Relaxed structures from a DFT study of these cases:
- the reaction Sn(CH3)3* + F* + CH4(g) → Sn(CH3)4* + HF(g) at a top Sn atom (originally bonded to 5 O and 1 F) on fluorinated rutile SnO2(110), with 9.3 F per nm²
- the reaction Sn(CH3)4* → Sn vacancy + Sn(CH3)4(g) at a top Sn atom (originally bonded to 5 O and 1 F) on fluorinated rutile SnO2(110), with 9.3 F per nm²
- the reaction Sn* + 4 F* → Sn vacancy + SnF4(g) at a top Sn atom (originally bonded to 5 O and 1 F) on fluorinated rutile SnO2(110), with 9.3 F per nm²
- the reaction Sn* + 4 F* + 4 CH4(g) → Sn vacancy + Sn(CH3)4(g) + 4 HF(g) at a top Sn atom (originally bonded to 5 O and 1 F) on fluorinated rutile SnO2(110), with 9.3 F per nm²
- the reaction Sn(CH3)3* + F* + Al(CH3)3(g) → Sn(CH3)4* + AlF(CH3)2(g) at a top Sn atom (originally bonded to 5 O and 1 F) on fluorinated rutile SnO2(110), with 9.3 F per nm²
- the reaction Sn* + 4 F* + 4 Al(CH3)3(g) → Sn vacancy + Sn(CH3)4(g) + 4 AlF(CH3)2(g) at a top Sn atom (originally bonded to 5 O and 1 F) on fluorinated rutile SnO2(110), with 9.3 F per nm²
- a top Sn atom (originally bonded to 5 O and 1 F) carrying 3 CH3 (the surface has 3 F fewer) on fluorinated rutile SnO2(110), with 9.3 F per nm²
- a top Sn atom (originally bonded to 5 O and 1 F) carrying 4 CH3 (the surface has 4 F fewer) on fluorinated rutile SnO2(110), with 9.3 F per nm²

They can include metastable forms and reference structures, such as a clean host or a free molecule. Learned potentials proposed many of the starting structures, and made any amorphous part.

A slab (C4F20H12O84Sn48), relaxed in r2SCAN+rVV10 with the first 78 atoms held:
168
Lattice="11.7086 0 0 4.0184 10.9974 0 0 0 35" pbc="T T F"
F 2.622 1.834 6.001
F 5.241 3.667 6.001
F 7.865 5.499 6.001
F 10.487 7.33 6.001
F 13.108 9.16 6
F 4.019 10.996 6
F 7.162 0.92 6.77
F 9.783 2.751 6.77
F 12.404 4.586 6.769
F 3.317 6.419 6.77
F 5.939 8.251 6.77
F 8.559 10.085 6.769
Sn 11.705 0.003 7.896
Sn 2.618 1.837 7.897
Sn 5.239 3.67 7.898
Sn 7.86 5.502 7.898
Sn 10.481 7.336 7.897
Sn 13.102 9.168 7.897
O 9.626 0.187 8.003
O 4.697 1.655 8.011
O 12.247 2.02 8.004
O 7.318 3.487 8.01
O 3.159 3.853 8.006
O 9.939 5.321 8.011
O 5.781 5.686 8.006
O 12.56 7.154 8.012
O 8.402 7.519 8.005
O 3.473 8.987 8.01
O 11.023 9.352 8.005
O 6.094 10.82 8.011
Sn 5.851 0.004 8.1
Sn 8.472 1.837 8.101
Sn 11.093 3.67 8.098
Sn 13.714 5.503 8.1
Sn 4.627 7.336 8.1
Sn 7.248 9.169 8.099
O 7.161 0.921 9.353
O 9.782 2.755 9.352
O 12.402 4.587 9.352
O 3.316 6.42 9.352
O 5.937 8.254 9.352
O 8.558 10.087 9.352
O 11.704 0.006 9.982
O 2.617 1.838 9.983
O 5.239 3.671 9.983
O 7.86 5.503 9.983
O 10.481 7.336 9.983
O 13.102 9.17 9.983
Sn 1.308 0.92 11.277
Sn 3.929 2.753 11.277
Sn 6.55 4.586 11.278
Sn 9.171 6.419 11.278
Sn 11.792 8.252 11.277
Sn 14.413 10.085 11.277
O 9.217 0.772 11.363
Sn 7.162 0.921 11.416
O 5.106 1.071 11.364
O 11.839 2.604 11.364
Sn 9.783 2.753 11.415
O 7.727 2.903 11.363
O 2.751 4.437 11.364
Sn 12.404 4.586 11.414
O 10.348 4.736 11.364
O 5.373 6.27 11.362
Sn 3.317 6.42 11.415
O 12.969 6.569 11.362
O 7.994 8.103 11.363
Sn 5.938 8.252 11.415
O 3.882 8.402 11.363
O 10.614 9.936 11.362
Sn 8.559 10.085 11.415
O 6.503 10.235 11.362
O 11.706 0.004 12.594
O 2.618 1.837 12.595
O 5.239 3.671 12.595
O 7.86 5.504 12.595
O 10.482 7.336 12.595
O 13.102 9.169 12.594
O 7.149 0.911 13.399
O 3.316 6.42 13.438
O 9.766 2.743 13.453
O 12.386 4.575 13.453
O 5.966 8.272 13.454
O 8.579 10.099 13.467
Sn 2.612 1.847 14.641
Sn 7.851 5.509 14.641
Sn 10.489 7.328 14.641
Sn 4.019 10.992 14.642
O 9.672 0.142 14.687
O 4.65 1.704 14.711
O 12.261 1.984 14.699
O 7.291 3.545 14.685
Sn 5.246 3.664 14.655
O 3.179 3.835 14.696
O 9.91 5.346 14.701
Sn 13.697 5.492 14.725
O 5.793 5.664 14.687
O 12.551 7.178 14.695
Sn 4.648 7.351 14.717
O 8.432 7.487 14.716
O 3.456 9.007 14.688
Sn 13.1 9.178 14.654
O 11.053 9.291 14.711
O 6.075 10.858 14.714
Sn 5.892 0.034 14.805
Sn 8.423 1.803 14.752
Sn 11.075 3.658 14.757
Sn 7.274 9.187 14.78
O 7.177 0.931 16.012
O 9.756 2.735 16.024
O 3.318 6.423 15.99
O 12.399 4.584 16.086
O 5.932 8.252 16.083
O 8.578 10.099 16.064
O 2.548 1.918 16.72
O 5.231 3.713 16.746
O 7.818 5.535 16.723
O 10.536 7.247 16.719
O 13.14 9.149 16.746
O 4.04 10.952 16.728
Sn 1.304 0.919 17.973
Sn 3.939 2.733 17.988
Sn 9.66 2.669 18.025
Sn 6.577 4.554 18.03
Sn 3.318 6.423 17.963
Sn 9.166 6.412 17.959
Sn 11.776 8.275 17.989
Sn 14.397 10.123 18.027
O 11.78 2.559 18.145
O 10.285 4.697 18.138
O 8.044 8.115 18.094
Sn 8.667 10.161 18.108
O 6.537 10.277 18.118
O 2.786 4.454 18.158
Sn 12.362 4.559 18.169
O 5.347 6.236 18.166
O 12.994 6.602 18.159
Sn 5.975 8.276 18.166
O 3.842 8.391 18.169
O 4.912 1.104 18.322
O 10.58 9.747 18.335
O 9.441 0.775 18.453
O 7.808 3.111 18.457
F 2.466 1.944 19.335
F 7.803 5.71 19.341
F 10.514 7.159 19.334
F 4.186 10.877 19.347
F 5.183 3.739 19.354
F 13.149 9.1 19.355
F 12.406 4.604 20.089
F 5.94 8.245 20.089
H 7.562 0.784 20.232
H 9.163 9.197 20.236
H 4.705 0.022 20.263
C 8.696 10.038 20.749
H 7.707 9.784 21.118
C 7.37 1.048 21.273
H 6.779 1.964 21.297
H 11.107 7.882 21.724
H 8.319 1.222 21.781
H 12.518 8.868 22.141
Sn 10.31 10.448 22.206
C 11.48 8.654 22.396
H 11.435 8.278 23.418
H 4.689 0.87 23.886
C 5.343 0.015 24.051
H 8.772 10.181 24.437
H 6.099 0.286 24.788

A slab (C4F20H12O84Sn48), relaxed in r2SCAN+rVV10 with the first 78 atoms held:
168
Lattice="11.7086 0 0 4.0184 10.9974 0 0 0 35" pbc="T T F"
F 2.622 1.834 6.001
F 5.241 3.667 6.001
F 7.865 5.499 6.001
F 10.487 7.33 6.001
F 13.108 9.16 6
F 4.019 10.996 6
F 7.162 0.92 6.77
F 9.783 2.751 6.77
F 12.404 4.586 6.769
F 3.317 6.419 6.77
F 5.939 8.251 6.77
F 8.559 10.085 6.769
Sn 11.705 0.003 7.896
Sn 2.618 1.837 7.897
Sn 5.239 3.67 7.898
Sn 7.86 5.502 7.898
Sn 10.481 7.336 7.897
Sn 13.102 9.168 7.897
O 9.626 0.187 8.003
O 4.697 1.655 8.011
O 12.247 2.02 8.004
O 7.318 3.487 8.01
O 3.159 3.853 8.006
O 9.939 5.321 8.011
O 5.781 5.686 8.006
O 12.56 7.154 8.012
O 8.402 7.519 8.005
O 3.473 8.987 8.01
O 11.023 9.352 8.005
O 6.094 10.82 8.011
Sn 5.851 0.004 8.1
Sn 8.472 1.837 8.101
Sn 11.093 3.67 8.098
Sn 13.714 5.503 8.1
Sn 4.627 7.336 8.1
Sn 7.248 9.169 8.099
O 7.161 0.921 9.353
O 9.782 2.755 9.352
O 12.402 4.587 9.352
O 3.316 6.42 9.352
O 5.937 8.254 9.352
O 8.558 10.087 9.352
O 11.704 0.006 9.982
O 2.617 1.838 9.983
O 5.239 3.671 9.983
O 7.86 5.503 9.983
O 10.481 7.336 9.983
O 13.102 9.17 9.983
Sn 1.308 0.92 11.277
Sn 3.929 2.753 11.277
Sn 6.55 4.586 11.278
Sn 9.171 6.419 11.278
Sn 11.792 8.252 11.277
Sn 14.413 10.085 11.277
O 9.217 0.772 11.363
Sn 7.162 0.921 11.416
O 5.106 1.071 11.364
O 11.839 2.604 11.364
Sn 9.783 2.753 11.415
O 7.727 2.903 11.363
O 2.751 4.437 11.364
Sn 12.404 4.586 11.414
O 10.348 4.736 11.364
O 5.373 6.27 11.362
Sn 3.317 6.42 11.415
O 12.969 6.569 11.362
O 7.994 8.103 11.363
Sn 5.938 8.252 11.415
O 3.882 8.402 11.363
O 10.614 9.936 11.362
Sn 8.559 10.085 11.415
O 6.503 10.235 11.362
O 11.706 0.004 12.594
O 2.618 1.837 12.595
O 5.239 3.671 12.595
O 7.86 5.504 12.595
O 10.482 7.336 12.595
O 13.102 9.169 12.594
O 7.148 0.913 13.404
O 9.766 2.742 13.447
O 5.942 8.256 13.436
O 12.408 4.59 13.463
O 3.294 6.404 13.458
O 8.601 10.116 13.456
Sn 2.61 1.847 14.64
Sn 7.852 5.513 14.639
Sn 10.487 7.326 14.642
Sn 4.02 10.991 14.637
O 9.673 0.142 14.687
O 4.651 1.699 14.715
O 12.262 1.98 14.695
O 7.293 3.549 14.69
Sn 5.247 3.664 14.658
Sn 11.081 3.662 14.738
O 3.182 3.83 14.723
O 9.907 5.348 14.695
O 5.793 5.663 14.689
O 12.547 7.181 14.724
Sn 4.614 7.327 14.718
O 8.429 7.493 14.683
O 3.456 9.005 14.688
Sn 7.283 9.194 14.696
Sn 13.099 9.178 14.659
O 11.049 9.293 14.713
O 6.078 10.853 14.685
Sn 5.897 0.036 14.823
Sn 8.425 1.805 14.752
Sn 13.707 5.497 14.808
O 7.182 0.935 16.022
O 9.76 2.737 16.012
O 5.959 8.265 15.979
O 12.374 4.566 16.085
O 3.34 6.434 16.094
O 8.552 10.08 16.065
O 2.567 1.848 16.719
O 5.244 3.711 16.747
O 7.824 5.57 16.725
O 10.472 7.284 16.721
O 13.142 9.16 16.747
O 4.054 10.948 16.721
Sn 1.284 0.927 17.979
Sn 3.929 2.74 17.976
Sn 9.662 2.669 18.013
Sn 6.586 4.568 18.021
Sn 9.17 6.402 17.99
Sn 5.965 8.273 17.954
Sn 11.78 8.254 17.98
Sn 14.403 10.128 18.024
O 11.774 2.556 18.128
O 2.757 4.403 18.081
O 10.279 4.691 18.133
O 12.942 6.583 18.081
Sn 8.669 10.164 18.11
Sn 12.365 4.559 18.17
O 5.437 6.299 18.156
Sn 3.312 6.415 18.171
O 7.989 8.112 18.22
O 3.93 8.453 18.157
O 6.503 10.232 18.195
O 4.897 1.103 18.341
O 10.571 9.724 18.335
O 9.439 0.776 18.442
O 7.804 3.111 18.429
F 2.463 1.9 19.345
F 5.18 3.768 19.333
F 10.499 7.163 19.345
F 13.176 9.075 19.332
F 7.831 5.681 19.374
F 4.176 10.912 19.37
F 12.367 4.551 20.085
F 3.373 6.449 20.084
H 7.101 1.437 20.198
H 9.511 9.959 20.268
H 7.938 10.979 20.282
C 8.588 10.258 20.777
H 8.043 0.362 21.245
C 7.335 1.19 21.235
H 8.046 9.405 21.174
H 3.887 2.702 21.615
H 7.789 2.057 21.716
Sn 5.533 0.622 22.24
C 4.165 2.241 22.562
H 3.263 1.883 23.057
H 4.633 3 23.189
H 10.473 9.567 23.769
C 9.889 10.453 24.015
H 8.939 10.145 24.449
H 6.419 0.046 24.749

A slab (C4F20H12O84Sn48), relaxed in r2SCAN+rVV10 with the first 78 atoms held:
168
Lattice="11.7086 0 0 4.0184 10.9974 0 0 0 35" pbc="T T F"
F 2.622 1.834 6.001
F 5.241 3.667 6.001
F 7.865 5.499 6.001
F 10.487 7.33 6.001
F 13.108 9.16 6
F 4.019 10.996 6
F 7.162 0.92 6.77
F 9.783 2.751 6.77
F 12.404 4.586 6.769
F 3.317 6.419 6.77
F 5.939 8.251 6.77
F 8.559 10.085 6.769
Sn 11.705 0.003 7.896
Sn 2.618 1.837 7.897
Sn 5.239 3.67 7.898
Sn 7.86 5.502 7.898
Sn 10.481 7.336 7.897
Sn 13.102 9.168 7.897
O 9.626 0.187 8.003
O 4.697 1.655 8.011
O 12.247 2.02 8.004
O 7.318 3.487 8.01
O 3.159 3.853 8.006
O 9.939 5.321 8.011
O 5.781 5.686 8.006
O 12.56 7.154 8.012
O 8.402 7.519 8.005
O 3.473 8.987 8.01
O 11.023 9.352 8.005
O 6.094 10.82 8.011
Sn 5.851 0.004 8.1
Sn 8.472 1.837 8.101
Sn 11.093 3.67 8.098
Sn 13.714 5.503 8.1
Sn 4.627 7.336 8.1
Sn 7.248 9.169 8.099
O 7.161 0.921 9.353
O 9.782 2.755 9.352
O 12.402 4.587 9.352
O 3.316 6.42 9.352
O 5.937 8.254 9.352
O 8.558 10.087 9.352
O 11.704 0.006 9.982
O 2.617 1.838 9.983
O 5.239 3.671 9.983
O 7.86 5.503 9.983
O 10.481 7.336 9.983
O 13.102 9.17 9.983
Sn 1.308 0.92 11.277
Sn 3.929 2.753 11.277
Sn 6.55 4.586 11.278
Sn 9.171 6.419 11.278
Sn 11.792 8.252 11.277
Sn 14.413 10.085 11.277
O 9.217 0.772 11.363
Sn 7.162 0.921 11.416
O 5.106 1.071 11.364
O 11.839 2.604 11.364
Sn 9.783 2.753 11.415
O 7.727 2.903 11.363
O 2.751 4.437 11.364
Sn 12.404 4.586 11.414
O 10.348 4.736 11.364
O 5.373 6.27 11.362
Sn 3.317 6.42 11.415
O 12.969 6.569 11.362
O 7.994 8.103 11.363
Sn 5.938 8.252 11.415
O 3.882 8.402 11.363
O 10.614 9.936 11.362
Sn 8.559 10.085 11.415
O 6.503 10.235 11.362
O 11.706 0.004 12.594
O 2.618 1.837 12.595
O 5.239 3.671 12.595
O 7.86 5.504 12.595
O 10.482 7.336 12.595
O 13.102 9.169 12.594
O 7.148 0.912 13.404
O 9.766 2.742 13.447
O 5.942 8.256 13.436
O 12.408 4.59 13.463
O 3.294 6.404 13.458
O 8.601 10.116 13.456
Sn 2.61 1.847 14.64
Sn 7.852 5.513 14.639
Sn 10.488 7.325 14.642
Sn 4.019 10.991 14.637
O 9.673 0.143 14.686
O 4.651 1.699 14.715
O 12.262 1.98 14.695
O 7.293 3.549 14.69
Sn 5.247 3.664 14.658
Sn 11.081 3.661 14.738
O 3.182 3.831 14.722
O 9.907 5.348 14.695
O 5.793 5.663 14.689
O 12.547 7.181 14.724
Sn 4.614 7.327 14.718
O 8.429 7.493 14.684
O 3.456 9.005 14.688
Sn 7.283 9.194 14.696
Sn 13.099 9.178 14.659
O 11.05 9.293 14.714
O 6.078 10.853 14.686
Sn 5.897 0.036 14.823
Sn 8.425 1.805 14.752
Sn 13.707 5.497 14.808
O 7.182 0.935 16.022
O 9.76 2.737 16.012
O 5.959 8.265 15.979
O 12.374 4.566 16.085
O 3.34 6.435 16.094
O 8.552 10.081 16.066
O 2.566 1.848 16.719
O 5.244 3.712 16.747
O 7.825 5.57 16.725
O 10.473 7.282 16.721
O 13.144 9.159 16.748
O 4.055 10.948 16.722
Sn 1.285 0.928 17.98
Sn 3.928 2.74 17.976
Sn 9.662 2.669 18.013
Sn 6.586 4.568 18.021
Sn 9.17 6.402 17.989
Sn 5.965 8.274 17.954
Sn 11.781 8.253 17.979
Sn 14.403 10.128 18.025
O 11.773 2.556 18.129
O 2.757 4.403 18.083
O 10.279 4.691 18.133
O 12.943 6.583 18.083
Sn 8.67 10.164 18.11
Sn 12.365 4.559 18.17
O 5.437 6.3 18.155
Sn 3.313 6.416 18.172
O 7.99 8.112 18.219
O 3.929 8.453 18.157
O 6.503 10.232 18.196
O 4.896 1.104 18.339
O 10.574 9.726 18.325
O 9.44 0.776 18.443
O 7.803 3.11 18.427
F 2.464 1.9 19.346
F 5.18 3.768 19.333
F 10.498 7.167 19.345
F 13.175 9.076 19.334
F 7.831 5.68 19.373
F 4.176 10.912 19.37
F 12.365 4.552 20.086
F 3.374 6.449 20.085
H 7.095 1.52 20.242
H 9.527 9.952 20.257
H 7.962 10.984 20.284
C 8.604 10.247 20.766
H 8.027 0.34 21.177
H 8.055 9.394 21.153
C 7.343 1.185 21.25
H 3.969 2.717 21.684
H 7.833 1.998 21.788
Sn 5.553 0.581 22.254
C 4.166 2.178 22.611
H 3.226 1.786 22.997
H 4.581 2.878 23.336
H 10.548 9.503 23.705
C 9.943 10.364 23.987
H 9.004 10.016 24.415
H 10.481 10.941 24.738

A slab (C4F20H12O84Sn48), relaxed in r2SCAN+rVV10 with the first 78 atoms held:
168
Lattice="11.7086 0 0 4.0184 10.9974 0 0 0 35" pbc="T T F"
F 2.622 1.834 6.001
F 5.241 3.667 6.001
F 7.865 5.499 6.001
F 10.487 7.33 6.001
F 13.108 9.16 6
F 4.019 10.996 6
F 7.162 0.92 6.77
F 9.783 2.751 6.77
F 12.404 4.586 6.769
F 3.317 6.419 6.77
F 5.939 8.251 6.77
F 8.559 10.085 6.769
Sn 11.705 0.003 7.896
Sn 2.618 1.837 7.897
Sn 5.239 3.67 7.898
Sn 7.86 5.502 7.898
Sn 10.481 7.336 7.897
Sn 13.102 9.168 7.897
O 9.626 0.187 8.003
O 4.697 1.655 8.011
O 12.247 2.02 8.004
O 7.318 3.487 8.01
O 3.159 3.853 8.006
O 9.939 5.321 8.011
O 5.781 5.686 8.006
O 12.56 7.154 8.012
O 8.402 7.519 8.005
O 3.473 8.987 8.01
O 11.023 9.352 8.005
O 6.094 10.82 8.011
Sn 5.851 0.004 8.1
Sn 8.472 1.837 8.101
Sn 11.093 3.67 8.098
Sn 13.714 5.503 8.1
Sn 4.627 7.336 8.1
Sn 7.248 9.169 8.099
O 7.161 0.921 9.353
O 9.782 2.755 9.352
O 12.402 4.587 9.352
O 3.316 6.42 9.352
O 5.937 8.254 9.352
O 8.558 10.087 9.352
O 11.704 0.006 9.982
O 2.617 1.838 9.983
O 5.239 3.671 9.983
O 7.86 5.503 9.983
O 10.481 7.336 9.983
O 13.102 9.17 9.983
Sn 1.308 0.92 11.277
Sn 3.929 2.753 11.277
Sn 6.55 4.586 11.278
Sn 9.171 6.419 11.278
Sn 11.792 8.252 11.277
Sn 14.413 10.085 11.277
O 9.217 0.772 11.363
Sn 7.162 0.921 11.416
O 5.106 1.071 11.364
O 11.839 2.604 11.364
Sn 9.783 2.753 11.415
O 7.727 2.903 11.363
O 2.751 4.437 11.364
Sn 12.404 4.586 11.414
O 10.348 4.736 11.364
O 5.373 6.27 11.362
Sn 3.317 6.42 11.415
O 12.969 6.569 11.362
O 7.994 8.103 11.363
Sn 5.938 8.252 11.415
O 3.882 8.402 11.363
O 10.614 9.936 11.362
Sn 8.559 10.085 11.415
O 6.503 10.235 11.362
O 11.706 0.004 12.594
O 2.618 1.837 12.595
O 5.239 3.671 12.595
O 7.86 5.504 12.595
O 10.482 7.336 12.595
O 13.102 9.169 12.594
O 7.137 0.903 13.416
O 9.743 2.726 13.441
O 12.409 4.589 13.44
O 5.954 8.263 13.443
O 3.318 6.42 13.452
O 8.604 10.116 13.466
Sn 2.61 1.847 14.643
Sn 7.854 5.511 14.641
Sn 10.487 7.324 14.643
Sn 4.021 10.992 14.638
O 9.673 0.142 14.697
O 4.647 1.705 14.736
O 12.256 1.987 14.672
O 7.292 3.547 14.698
Sn 11.064 3.649 14.677
Sn 5.246 3.664 14.662
O 3.178 3.838 14.703
O 9.911 5.34 14.67
Sn 2.016 5.51 14.745
O 5.795 5.664 14.699
O 12.552 7.175 14.703
Sn 4.628 7.337 14.729
O 8.434 7.486 14.705
O 3.457 9.006 14.696
Sn 7.296 9.202 14.729
Sn 13.099 9.177 14.66
O 11.054 9.287 14.738
O 6.075 10.86 14.702
Sn 8.417 1.798 14.76
Sn 5.887 0.029 14.874
O 7.193 0.944 16.042
O 9.78 2.756 16.022
O 12.372 4.565 15.996
O 5.951 8.262 15.988
O 3.32 6.422 16.101
O 8.548 10.08 16.101
O 0.015 -0.001 16.727
O 2.51 1.923 16.724
O 7.866 5.518 16.731
O 10.524 7.2 16.724
O 5.202 3.757 16.754
O 13.175 9.1 16.751
Sn 1.304 0.912 17.994
Sn 3.927 2.73 17.993
Sn 9.65 2.662 18.023
Sn 6.578 4.571 18.024
Sn 12.363 4.557 17.974
Sn 9.162 6.421 18.001
Sn 5.984 8.284 17.968
Sn 11.77 8.258 17.986
Sn 14.409 10.115 18.021
O 7.991 8.087 18.131
O 6.487 10.238 18.132
O 4.939 1.127 18.221
O 11.8 2.602 18.248
O 2.698 4.396 18.168
O 5.435 6.304 18.165
Sn 3.323 6.423 18.176
O 12.912 6.531 18.168
O 3.935 8.447 18.166
O 10.611 9.758 18.207
Sn 8.687 10.174 18.228
O 10.334 4.702 18.255
O 9.449 0.77 18.428
O 7.807 3.123 18.445
F 5.158 3.795 19.333
F 13.189 9.048 19.329
F 2.474 1.895 19.351
F 7.836 5.674 19.376
F 10.488 7.193 19.357
F 4.165 10.922 19.372
H 7.092 0.743 19.912
F 3.316 6.416 20.091
F 8.411 9.98 20.137
C 7.558 0.958 20.875
H 7.808 2.018 20.942
H 8.451 0.347 21.006
H 3.699 0.982 21.427
H 10.305 8.888 21.736
H 4.499 2.537 21.763
C 4.299 1.535 22.146
Sn 6.152 0.499 22.465
C 9.977 9.363 22.659
H 8.934 9.097 22.826
H 3.749 1.627 23.083
H 10.586 9.007 23.49
C 7.084 1.305 24.248
H 7.205 2.384 24.153
H 8.062 0.849 24.399
H 6.458 1.095 25.116
